Relaxed structures from a DFT study of a Ga dangling bond (backed by three N) near the interface of SiO2 on the polar faces of GaN

They can include metastable forms and reference structures, such as a clean host or a free molecule. Learned potentials proposed many of the starting structures, and made any amorphous part.

A reaction's end (Ga79H7N75O74Si33, net moment 1 μB), relaxed in r2SCAN:
268
Lattice="11.4786 0 0 -0.4415 11.4701 0 0.483 -0.349 25.1699" pbc="T T T"
N 2.328 8.871 0.427
N 8.486 7.226 0.509
N 4.624 11.145 0.595
N 9.414 4.206 0.698
N 6.28 4.906 0.74
N 3.253 5.757 0.716
N 0.146 6.5 0.721
N 5.44 8.041 0.68
N 1.92 0.488 0.844
N 1.044 3.493 0.85
N 10.74 9.588 0.82
N 7.753 10.384 0.837
N 10.347 1.211 0.902
N 7.233 1.952 0.889
N 4.148 2.749 0.964
Ga 4.102 9.377 1.207
Ga 3.752 0.91 1.348
Ga 8.047 5.455 1.268
Ga 1.91 7.086 1.263
Ga 10.284 7.76 1.254
Ga 7.23 8.577 1.322
Ga 1.06 10.114 1.315
Ga 6.791 0.141 1.381
Ga 9.012 2.455 1.437
Ga 2.798 4.02 1.438
Ga 11.154 4.76 1.369
Ga 5.031 6.229 1.365
Ga 0.596 1.729 1.5
Ga 5.918 3.212 1.524
Ga 9.486 10.913 1.492
N 1.94 7.069 3.243
N 10.292 7.801 3.242
N 4.135 9.342 3.204
N 6.8 0.145 3.339
N 3.722 0.915 3.327
N 11.188 4.744 3.327
N 8.105 5.516 3.257
N 5.032 6.278 3.306
N 7.236 8.561 3.272
N 1.061 10.095 3.274
N 0.625 1.704 3.42
N 8.998 2.46 3.387
N 5.918 3.212 3.438
N 2.81 4.001 3.372
N 9.462 10.87 3.413
Ga 3.262 5.797 3.943
Ga 0.162 6.548 3.9
Ga 8.55 7.283 3.938
Ga 5.46 8.075 3.911
Ga 2.393 8.84 3.917
Ga 10.783 9.565 3.948
Ga 4.593 11.101 3.948
Ga 1.955 0.4 3.96
Ga 10.332 1.192 4.028
Ga 7.243 1.921 4.015
Ga 4.133 2.702 3.998
Ga 1.045 3.497 4.003
Ga 9.417 4.258 3.973
Ga 6.363 5.021 3.979
Ga 7.683 10.338 3.974
N 1.949 0.402 5.912
N 1.056 3.483 5.943
N 9.425 4.254 5.928
N 6.367 5.023 5.926
N 3.288 5.788 5.892
N 0.179 6.545 5.872
N 8.559 7.292 5.902
N 5.488 8.071 5.876
N 2.407 8.848 5.871
N 10.797 9.58 5.901
N 7.699 10.342 5.927
N 4.61 11.106 5.903
N 10.346 1.182 5.972
N 7.246 1.933 5.952
N 4.143 2.714 5.951
Ga 3.717 0.9 6.533
Ga 5.932 3.235 6.548
Ga 2.82 4.017 6.541
Ga 11.199 4.761 6.525
Ga 1.959 7.066 6.492
Ga 10.321 7.814 6.537
Ga 6.815 0.142 6.571
Ga 0.647 1.684 6.571
Ga 9.01 2.458 6.572
Ga 8.114 5.527 6.603
Ga 5.053 6.301 6.561
Ga 7.244 8.567 6.576
Ga 4.173 9.326 6.557
Ga 1.074 10.093 6.564
Ga 9.473 10.847 6.568
N 1.986 7.071 8.42
N 6.838 0.147 8.518
N 3.725 0.902 8.473
N 0.676 1.687 8.538
N 9.017 2.446 8.512
N 5.938 3.241 8.5
N 2.811 4.032 8.506
N 11.197 4.747 8.475
N 5.073 6.301 8.523
N 10.321 7.817 8.489
N 7.263 8.574 8.537
N 4.198 9.319 8.504
N 1.086 10.098 8.525
N 9.507 10.847 8.522
N 8.106 5.517 8.575
Ga 4.154 2.706 9.001
Ga 0.221 6.556 9.007
Ga 10.362 1.177 9.125
Ga 7.244 1.943 9.146
Ga 1.035 3.495 9.103
Ga 3.302 5.84 9.112
Ga 4.618 11.106 9.135
Ga 1.997 0.389 9.193
Ga 9.439 4.223 9.157
Ga 6.33 5.005 9.243
Ga 8.57 7.306 9.209
Ga 5.515 8.07 9.248
Ga 2.431 8.826 9.155
Ga 10.817 9.566 9.203
Ga 7.742 10.353 9.182
N 4.094 2.745 10.915
N 0.282 6.548 10.879
N 10.415 1.197 11.047
N 7.225 1.956 11.093
N 9.448 4.191 11.104
N 3.324 5.824 11.082
N 2.46 8.802 11.066
N 7.81 10.381 11.124
N 4.622 11.15 11.058
N 2.036 0.395 11.197
N 1.034 3.53 11.19
N 8.581 7.282 11.198
N 5.56 8.059 11.216
N 10.856 9.508 11.209
Ga 2.838 4.054 11.345
N 6.281 4.961 11.263
Ga 11.169 4.893 11.625
Ga 6.846 0.146 11.693
Ga 3.844 0.996 11.703
Ga 0.679 1.684 11.667
Ga 9.016 2.395 11.739
Ga 5.828 3.117 11.729
Ga 10.414 7.649 11.655
Ga 8.091 5.457 11.764
Ga 1.961 7.062 11.775
Ga 1.18 10.015 11.846
Ga 9.59 10.877 11.77
Ga 7.307 8.637 11.896
Ga 4.192 9.368 11.878
Ga 5.017 6.329 11.967
O 10.702 6.011 13.112
O 4.888 2.056 13.167
H 1.757 6.865 13.271
O 6.579 -0.157 13.431
O 10.589 -0.129 13.484
O 8.869 1.909 13.483
O 1.143 1.528 13.576
O 8.218 5.284 13.556
O 1.321 9.702 13.632
O 7.391 8.975 13.701
O 4.714 6.338 13.787
H 0.596 0.745 13.854
H 1.086 2.205 14.292
Si 9.629 5.56 14.259
Si 9.585 0.788 14.395
Si 6.896 10.331 14.451
Si 4.923 2.403 14.771
O 6.04 3.592 14.873
Si 2.241 9.465 14.922
O 10.121 4.219 15.007
O 3.072 8.07 14.972
O 3.305 10.699 14.999
Si 3.834 6.652 15.107
O 8.14 11.195 15.086
O 3.44 2.952 15.167
O 2.685 5.459 15.249
O 9.596 6.799 15.302
O 10.48 1.603 15.505
O 0.934 3.342 15.626
O 5.302 1.171 15.732
O 5.82 10.11 15.656
Si 2.426 3.995 15.882
Si 10.805 3.125 15.963
O 7.318 5.799 16.021
Si 4.547 11.055 15.975
Si 6.747 4.268 16.167
O 1.35 9.523 16.261
Si 8.461 6.907 16.437
O 4.68 6.687 16.532
O 7.881 3.256 16.712
O 8.082 8.473 16.654
O 10.354 9.897 16.893
O 5.582 4.373 17.297
O 10.313 3.289 17.51
O 2.564 4.061 17.463
Si 0.362 9.591 17.504
Si 8.873 9.621 17.502
O 4.11 10.804 17.507
O 7.915 10.902 17.735
Si 5.203 5.86 17.85
O 9.049 6.43 17.869
Si 8.767 3.152 18.077
O 0.408 8.173 18.31
O 0.826 10.795 18.512
O 6.531 6.37 18.683
O 8.504 1.767 18.847
Si 2.654 4.815 18.885
O 3.998 5.725 18.915
Si 4.764 -0.177 19.031
Si 7.886 0.283 19.04
O 9.233 9.145 19.018
O 8.305 4.322 19.106
O 1.374 5.778 19.101
Si 8.072 5.932 19.067
O 6.297 0.297 19.195
O 3.868 1.156 19.262
Si 0.92 7.269 19.555
O 2.739 3.611 19.937
O 3.918 10.046 20.007
Si 1.097 -0.191 20.062
O 2.227 7.972 20.197
Si 3.029 2.071 20.308
O 1.571 1.329 20.362
Si 9.326 10.067 20.357
O 8.033 11.034 20.378
O 10.58 11.082 20.436
O 8.542 6.588 20.46
O 11.184 7.083 20.631
Si 2.783 9.316 20.916
O 1.536 10.34 21.035
Si 9.728 7.331 21.285
O 9.44 8.917 21.471
O 3.932 2.199 21.644
O 5.341 0.052 22.321
O 3.217 8.887 22.425
Si 4.835 1.501 22.78
O 9.654 6.739 22.814
O 5.729 8.98 23.396
O 6.068 2.258 23.524
O 4.941 4.483 23.502
O 11.088 4.603 23.532
O 1.109 7.673 23.527
O 9.807 2.239 23.614
O 8.389 4.42 23.631
O 2.35 5.068 23.557
O 1.146 1.201 23.723
O 6.989 6.576 23.65
O 7.813 -0.236 23.786
O 4.299 6.926 23.799
O 8.334 8.646 23.833
Si 2.302 8.708 23.772
Ga 5.622 10.726 23.762
O 9.938 10.663 23.81
O 3.719 1.08 23.948
Ga 0.781 5.913 23.93
Si 8.543 7.059 23.943
O 1.7 10.225 23.858
Si 9.82 3.779 24.043
Ga 6.627 4.016 23.957
Ga 10.883 0.903 24.099
Si 3.801 5.399 24.089
Si 5.756 7.581 24.081
Si 8.471 10.184 24.236
Si 2.344 0.303 24.256
H 7.693 1.572 25.033
H 1.535 3.094 24.996
H 11.166 9.354 24.972
H 4.705 2.423 25.118

A reaction's end (Ga79H7N75O74Si33, net moment 1 μB), relaxed in r2SCAN:
268
Lattice="11.4786 0 0 -0.4415 11.4701 0 0.483 -0.349 25.1699" pbc="T T T"
N 2.307 8.847 0.419
N 8.461 7.205 0.502
N 4.597 11.112 0.584
N 9.384 4.183 0.68
N 6.256 4.88 0.728
N 3.231 5.731 0.694
N 0.122 6.478 0.697
N 5.416 8.011 0.667
N 1.89 0.46 0.831
N 1.014 3.467 0.829
N 10.712 9.56 0.805
N 7.721 10.355 0.826
N 10.318 1.187 0.887
N 7.2 1.922 0.878
N 4.116 2.72 0.949
Ga 1.886 7.057 1.249
Ga 10.257 7.733 1.243
Ga 4.078 9.345 1.205
Ga 3.722 0.88 1.336
Ga 11.126 4.736 1.349
Ga 8.019 5.431 1.26
Ga 7.199 8.549 1.319
Ga 1.03 10.085 1.304
Ga 6.76 0.113 1.377
Ga 8.978 2.429 1.419
Ga 2.768 3.993 1.418
Ga 5.004 6.201 1.358
Ga 0.566 1.703 1.487
Ga 5.887 3.184 1.511
Ga 9.457 10.886 1.475
N 8.059 5.484 3.244
N 1.904 7.031 3.226
N 10.252 7.765 3.227
N 4.097 9.302 3.202
N 6.759 0.11 3.333
N 3.685 0.876 3.309
N 2.773 3.966 3.349
N 11.148 4.713 3.304
N 4.993 6.243 3.297
N 7.193 8.526 3.267
N 1.024 10.053 3.261
N 0.586 1.667 3.402
N 8.953 2.426 3.366
N 5.876 3.18 3.422
N 9.421 10.833 3.393
Ga 1.916 0.361 3.942
Ga 9.373 4.224 3.949
Ga 3.222 5.757 3.933
Ga 0.125 6.515 3.885
Ga 8.51 7.248 3.927
Ga 5.419 8.034 3.915
Ga 2.353 8.798 3.913
Ga 10.741 9.53 3.934
Ga 4.55 11.063 3.944
Ga 10.287 1.157 4.005
Ga 7.197 1.89 4.004
Ga 4.092 2.664 3.982
Ga 1.006 3.464 3.981
Ga 6.317 4.983 3.978
Ga 7.643 10.303 3.964
N 1.901 0.35 5.887
N 10.284 1.139 5.942
N 7.186 1.895 5.94
N 4.092 2.663 5.926
N 1.007 3.446 5.911
N 9.365 4.216 5.894
N 6.304 4.976 5.928
N 3.239 5.737 5.877
N 0.134 6.513 5.853
N 8.508 7.251 5.889
N 5.436 8.018 5.887
N 2.358 8.792 5.871
N 10.742 9.539 5.884
N 7.649 10.298 5.917
N 4.557 11.059 5.902
Ga 3.658 0.862 6.527
Ga 0.592 1.64 6.526
Ga 8.955 2.422 6.546
Ga 2.776 3.963 6.533
Ga 11.14 4.723 6.487
Ga 1.916 7.003 6.497
Ga 10.272 7.772 6.525
Ga 1.02 10.045 6.545
Ga 6.768 0.103 6.555
Ga 5.864 3.185 6.561
Ga 8.057 5.484 6.586
Ga 4.985 6.244 6.577
Ga 7.197 8.524 6.567
Ga 4.12 9.28 6.554
Ga 9.422 10.807 6.556
N 11.118 4.717 8.413
N 1.947 6.984 8.434
N 6.785 0.103 8.501
N 3.65 0.849 8.463
N 0.61 1.635 8.461
N 8.953 2.412 8.479
N 5.853 3.182 8.514
N 2.762 3.959 8.473
N 10.259 7.772 8.479
N 7.208 8.528 8.536
N 4.137 9.264 8.521
N 1.02 10.03 8.505
N 9.447 10.802 8.513
N 8.033 5.478 8.552
N 4.984 6.229 8.553
Ga 0.968 3.452 9.037
Ga 0.159 6.499 8.983
Ga 10.314 1.153 9.087
Ga 7.189 1.903 9.132
Ga 4.062 2.642 9.082
Ga 9.375 4.189 9.124
Ga 2.344 8.751 9.114
Ga 4.56 11.091 9.089
Ga 1.9 0.346 9.169
Ga 6.273 4.944 9.243
Ga 3.219 5.703 9.203
Ga 8.515 7.251 9.201
Ga 5.473 7.988 9.2
Ga 10.752 9.516 9.198
Ga 7.687 10.317 9.182
N 0.225 6.518 10.853
N 10.344 1.187 10.992
N 4.002 2.605 10.987
N 0.876 3.496 10.954
N 4.578 11.082 11.032
N 1.873 0.316 11.133
N 7.168 1.911 11.073
N 9.352 4.18 11.071
N 2.389 8.733 11.069
N 7.763 10.348 11.133
N 3.215 5.633 11.196
N 8.509 7.24 11.191
N 5.496 7.989 11.232
N 10.789 9.445 11.226
N 6.228 4.921 11.254
Ga 4.147 9.298 11.429
Ga 11.103 4.831 11.543
Ga 2.647 3.794 11.629
Ga 6.792 0.123 11.687
Ga 0.617 1.684 11.701
Ga 8.962 2.373 11.693
Ga 5.753 3.077 11.71
Ga 10.349 7.581 11.655
Ga 9.572 10.889 11.738
Ga 3.673 0.852 11.848
Ga 8.026 5.416 11.792
Ga 1.889 6.952 11.787
Ga 1.09 10 11.831
Ga 7.279 8.603 11.9
Ga 4.93 6.215 11.975
O 1.775 2.634 13.054
O 10.668 5.991 13.061
O 10.774 0.035 13.348
O 5.126 2.308 13.287
H 1.692 6.956 13.305
O 6.085 11.25 13.435
O 8.935 1.966 13.465
O 8.207 5.311 13.593
O 1.512 9.759 13.617
O 7.396 8.961 13.708
O 4.792 6.41 13.808
H 2.166 2.319 13.881
H 3.867 -0.172 14.102
Si 9.755 0.869 14.319
Si 9.64 5.569 14.261
Si 6.999 10.363 14.422
Si 5.036 2.605 14.85
Si 2.302 9.449 14.943
O 8.299 11.211 14.937
O 10.166 4.259 15.035
O 3.238 8.154 15.008
O 3.456 10.776 14.972
O 6.052 3.836 15.066
Si 3.949 6.683 15.15
O 3.504 3.003 15.271
O 2.769 5.54 15.278
O 9.668 6.84 15.284
O 10.594 1.665 15.477
O 5.415 1.295 15.749
O 5.984 10.224 15.721
O 1.003 3.501 15.828
Si 10.898 3.179 15.98
Si 2.498 4.091 15.959
Si 4.759 11.201 16.043
O 7.422 5.912 16.133
Si 6.84 4.4 16.335
O 1.509 9.63 16.307
Si 8.593 7.007 16.468
O 4.777 6.732 16.583
O 8.225 8.583 16.654
O 7.947 3.319 16.775
O 10.494 9.976 16.88
O 10.38 3.311 17.534
O 2.796 4.221 17.517
O 5.74 4.491 17.526
Si 0.473 9.663 17.537
Si 9.012 9.728 17.505
O 4.16 10.896 17.493
O 8.079 11.033 17.724
O 9.182 6.565 17.912
Si 5.311 5.996 17.962
Si 8.855 3.232 18.124
O 0.508 8.225 18.298
O 0.929 10.852 18.551
O 6.649 6.558 18.741
O 8.557 1.869 18.929
Si 2.794 4.941 18.949
Si 4.845 -0.112 19.046
Si 7.993 0.361 19.049
O 4.103 5.905 19.029
O 9.372 9.256 19.021
O 6.394 0.314 19.144
O 8.406 4.444 19.115
Si 8.182 6.057 19.092
O 1.477 5.86 19.151
O 3.971 1.23 19.28
Si 0.995 7.346 19.579
O 2.88 3.714 19.975
O 3.999 10.102 19.999
Si 1.187 -0.086 20.086
O 2.273 8.097 20.214
O 1.641 1.451 20.313
Si 3.115 2.158 20.313
Si 9.43 10.148 20.382
O 8.121 11.094 20.383
O 8.628 6.686 20.498
O 10.677 11.172 20.475
O 11.259 7.16 20.648
Si 2.859 9.415 20.947
O 1.662 10.498 21.073
Si 9.814 7.406 21.328
O 9.54 8.996 21.494
O 3.971 2.227 21.674
O 5.356 0.047 22.31
O 3.254 8.947 22.453
Si 4.84 1.481 22.8
O 9.708 6.778 22.841
O 5.736 8.954 23.38
O 4.939 4.475 23.476
O 11.076 4.578 23.514
O 2.341 5.032 23.535
O 1.146 7.632 23.477
O 6.057 2.236 23.566
O 9.786 2.223 23.593
O 8.379 4.416 23.605
O 6.988 6.559 23.634
O 1.125 1.176 23.702
O 7.791 -0.254 23.776
O 4.284 6.908 23.777
O 8.32 8.632 23.81
Si 2.302 8.693 23.771
O 9.913 10.649 23.806
Ga 5.603 10.694 23.76
O 3.701 1.024 23.929
Ga 0.774 5.886 23.911
Si 8.541 7.048 23.937
O 1.642 10.188 23.861
Si 9.802 3.762 24.026
Ga 6.619 4.007 23.954
Ga 10.86 0.889 24.089
Si 3.789 5.377 24.068
Si 5.746 7.555 24.066
Si 2.314 0.268 24.243
Si 8.447 10.166 24.228
H 7.65 1.54 25.022
H 1.505 3.065 24.976
H 11.141 9.33 24.958
H 4.685 2.396 25.105

A reaction's end (Ga79H7N75O74Si33, net moment 1 μB), relaxed in HSE06:
268
Lattice="11.4786 0 0 -0.4415 11.4701 0 0.483 -0.349 25.1699" pbc="T T T"
N 2.334 8.88 0.442
N 8.489 7.237 0.516
N 4.628 11.152 0.611
N 9.417 4.215 0.706
N 6.283 4.912 0.746
N 3.259 5.765 0.722
N 0.152 6.509 0.732
N 5.444 8.049 0.695
N 10.745 9.597 0.831
N 1.926 0.492 0.854
N 10.349 1.22 0.911
N 7.236 1.958 0.902
N 1.047 3.5 0.857
N 7.754 10.389 0.855
N 4.152 2.753 0.97
Ga 4.107 9.385 1.221
Ga 8.049 5.463 1.27
Ga 1.916 7.094 1.27
Ga 10.29 7.769 1.261
Ga 7.233 8.583 1.332
Ga 1.064 10.12 1.323
Ga 6.793 0.149 1.394
Ga 3.755 0.917 1.36
Ga 9.015 2.465 1.444
Ga 2.803 4.026 1.439
Ga 11.158 4.768 1.374
Ga 5.035 6.236 1.371
Ga 0.599 1.735 1.503
Ga 5.92 3.219 1.529
Ga 9.491 10.922 1.499
N 1.943 7.079 3.247
N 10.294 7.809 3.248
N 4.137 9.35 3.218
N 3.723 0.921 3.335
N 11.19 4.754 3.329
N 8.107 5.525 3.259
N 5.035 6.288 3.31
N 7.237 8.568 3.282
N 1.065 10.101 3.282
N 6.801 0.154 3.351
N 0.627 1.71 3.421
N 9.001 2.469 3.393
N 5.921 3.222 3.439
N 2.813 4.01 3.37
N 9.464 10.879 3.419
Ga 3.264 5.805 3.941
Ga 0.165 6.555 3.902
Ga 8.552 7.29 3.94
Ga 5.462 8.082 3.919
Ga 2.395 8.847 3.925
Ga 1.955 0.409 3.965
Ga 10.335 1.201 4.031
Ga 7.245 1.932 4.018
Ga 4.135 2.712 3.995
Ga 1.046 3.504 4
Ga 9.42 4.268 3.974
Ga 6.365 5.029 3.98
Ga 10.785 9.574 3.952
Ga 7.686 10.347 3.977
Ga 4.593 11.11 3.957
N 1.947 0.412 5.915
N 4.144 2.724 5.939
N 1.054 3.492 5.93
N 9.426 4.263 5.927
N 6.366 5.031 5.926
N 3.288 5.798 5.884
N 0.181 6.554 5.872
N 8.56 7.3 5.902
N 5.487 8.079 5.888
N 2.408 8.855 5.882
N 10.796 9.589 5.904
N 7.701 10.35 5.931
N 4.608 11.115 5.915
N 10.346 1.192 5.974
N 7.245 1.944 5.954
Ga 3.712 0.922 6.53
Ga 2.817 4.026 6.532
Ga 11.203 4.765 6.526
Ga 1.961 7.067 6.495
Ga 10.325 7.82 6.535
Ga 6.819 0.154 6.564
Ga 0.648 1.701 6.575
Ga 9.01 2.469 6.571
Ga 5.926 3.243 6.551
Ga 8.114 5.533 6.6
Ga 5.046 6.301 6.561
Ga 7.248 8.575 6.57
Ga 4.171 9.336 6.559
Ga 1.072 10.105 6.561
Ga 9.474 10.858 6.568
N 1.989 7.069 8.423
N 6.839 0.159 8.514
N 3.717 0.93 8.467
N 0.677 1.704 8.534
N 9.014 2.455 8.51
N 5.929 3.25 8.497
N 2.808 4.045 8.464
N 11.202 4.753 8.467
N 5.065 6.299 8.522
N 10.321 7.827 8.486
N 7.267 8.582 8.536
N 4.196 9.333 8.528
N 1.081 10.106 8.526
N 9.503 10.857 8.523
N 8.107 5.525 8.568
Ga 4.126 2.751 9.03
Ga 0.218 6.555 8.998
Ga 10.368 1.193 9.117
Ga 7.238 1.96 9.138
Ga 1.067 3.519 9.141
Ga 9.447 4.234 9.146
Ga 2.404 8.82 9.122
Ga 4.614 11.157 9.086
Ga 1.99 0.408 9.184
Ga 6.332 5.007 9.235
Ga 3.289 5.804 9.151
Ga 8.577 7.308 9.201
Ga 5.53 8.05 9.199
Ga 10.809 9.573 9.2
Ga 7.74 10.366 9.18
N 4.074 2.779 10.913
N 0.277 6.566 10.868
N 10.412 1.204 11.039
N 4.602 11.179 11.041
N 7.208 1.961 11.087
N 1.027 3.55 11.137
N 9.438 4.205 11.092
N 3.312 5.823 11.074
N 2.457 8.824 11.073
N 7.803 10.393 11.124
N 2.029 0.406 11.187
N 8.574 7.293 11.185
N 5.555 8.076 11.222
N 10.852 9.512 11.208
N 6.283 4.979 11.25
Ga 4.212 9.382 11.449
Ga 0.681 1.732 11.635
Ga 11.18 4.889 11.6
Ga 6.847 0.166 11.705
Ga 3.817 1.058 11.684
Ga 9.01 2.406 11.71
Ga 5.795 3.133 11.699
Ga 10.411 7.645 11.655
Ga 2.838 4.058 11.785
Ga 8.089 5.464 11.758
Ga 1.964 7.032 11.76
Ga 1.157 10.048 11.847
Ga 9.591 10.895 11.755
Ga 7.329 8.647 11.898
Ga 4.979 6.301 11.955
O 10.681 6.037 13.082
O 4.906 2.02 13.166
H 1.734 6.93 13.268
O 8.812 1.878 13.44
O 6.016 11.11 13.371
O 10.555 -0.135 13.485
O 1.074 1.519 13.544
O 8.221 5.291 13.548
O 1.368 9.702 13.616
O 7.42 8.925 13.709
H 0.487 0.765 13.815
O 4.735 6.404 13.779
Si 9.632 5.566 14.242
H 1.078 2.198 14.254
Si 9.54 0.789 14.371
Si 6.872 10.267 14.44
Si 4.924 2.373 14.768
O 6.029 3.573 14.878
Si 2.241 9.447 14.929
O 10.145 4.221 14.966
O 3.059 8.049 14.964
O 3.335 10.651 14.987
O 8.068 11.211 15.033
Si 3.841 6.64 15.1
O 3.456 2.892 15.232
O 2.724 5.425 15.235
O 9.597 6.781 15.308
O 10.431 1.612 15.473
O 0.936 3.314 15.604
O 5.336 1.127 15.7
O 5.824 10.056 15.668
Si 10.804 3.122 15.932
Si 2.429 3.969 15.868
O 7.311 5.788 16.018
Si 4.564 11.024 15.971
Si 6.736 4.26 16.164
O 1.349 9.517 16.259
Si 8.457 6.887 16.436
O 4.685 6.684 16.526
O 7.876 3.259 16.707
O 8.091 8.454 16.662
O 10.361 9.864 16.885
O 5.576 4.368 17.293
O 10.309 3.289 17.478
O 2.513 4.078 17.452
Si 0.364 9.571 17.505
Si 8.886 9.598 17.505
O 4.116 10.797 17.502
O 7.942 10.888 17.721
Si 5.199 5.853 17.843
O 9.038 6.41 17.867
Si 8.772 3.148 18.06
O 0.427 8.155 18.308
O 0.814 10.779 18.509
O 6.526 6.349 18.686
O 8.51 1.759 18.819
Si 2.647 4.808 18.877
O 3.987 5.72 18.896
Si 4.782 -0.198 19.028
Si 7.904 0.273 19.018
O 9.254 9.143 19.02
O 8.312 4.305 19.103
O 1.373 5.767 19.139
Si 8.067 5.913 19.066
O 6.316 0.267 19.176
O 3.893 1.133 19.275
Si 0.92 7.261 19.568
O 2.763 3.594 19.912
O 3.938 10.024 20.002
Si 1.107 -0.198 20.055
O 2.223 7.971 20.207
O 1.581 1.324 20.337
Si 3.042 2.059 20.299
Si 9.337 10.065 20.356
O 8.056 11.042 20.36
O 8.541 6.573 20.453
O 10.6 11.063 20.452
O 11.174 7.094 20.633
Si 2.795 9.31 20.916
O 1.564 10.35 21.021
Si 9.715 7.329 21.282
O 9.418 8.912 21.467
O 3.925 2.193 21.645
O 5.35 0.068 22.342
O 3.22 8.887 22.427
Si 4.83 1.511 22.787
O 9.636 6.75 22.813
O 5.728 8.993 23.42
O 6.049 2.282 23.531
O 4.957 4.525 23.498
O 11.085 4.628 23.546
O 1.128 7.678 23.548
O 9.825 2.258 23.621
O 8.391 4.428 23.646
O 2.362 5.077 23.569
O 1.149 1.194 23.742
O 6.988 6.591 23.666
O 7.815 -0.227 23.815
O 4.295 6.95 23.822
Si 2.319 8.71 23.784
O 8.331 8.659 23.849
Ga 5.626 10.738 23.78
O 9.933 10.672 23.835
Ga 0.795 5.92 23.943
O 1.724 10.229 23.868
O 3.719 1.089 23.955
Ga 6.629 4.03 23.961
Si 8.54 7.073 23.952
Ga 10.884 0.911 24.108
Si 9.824 3.795 24.053
Si 3.81 5.417 24.098
Si 5.758 7.594 24.099
Si 2.351 0.305 24.269
Si 8.47 10.192 24.258
H 7.698 1.573 25.048
H 1.538 3.098 25.005
H 11.171 9.365 24.986
H 4.711 2.416 25.125
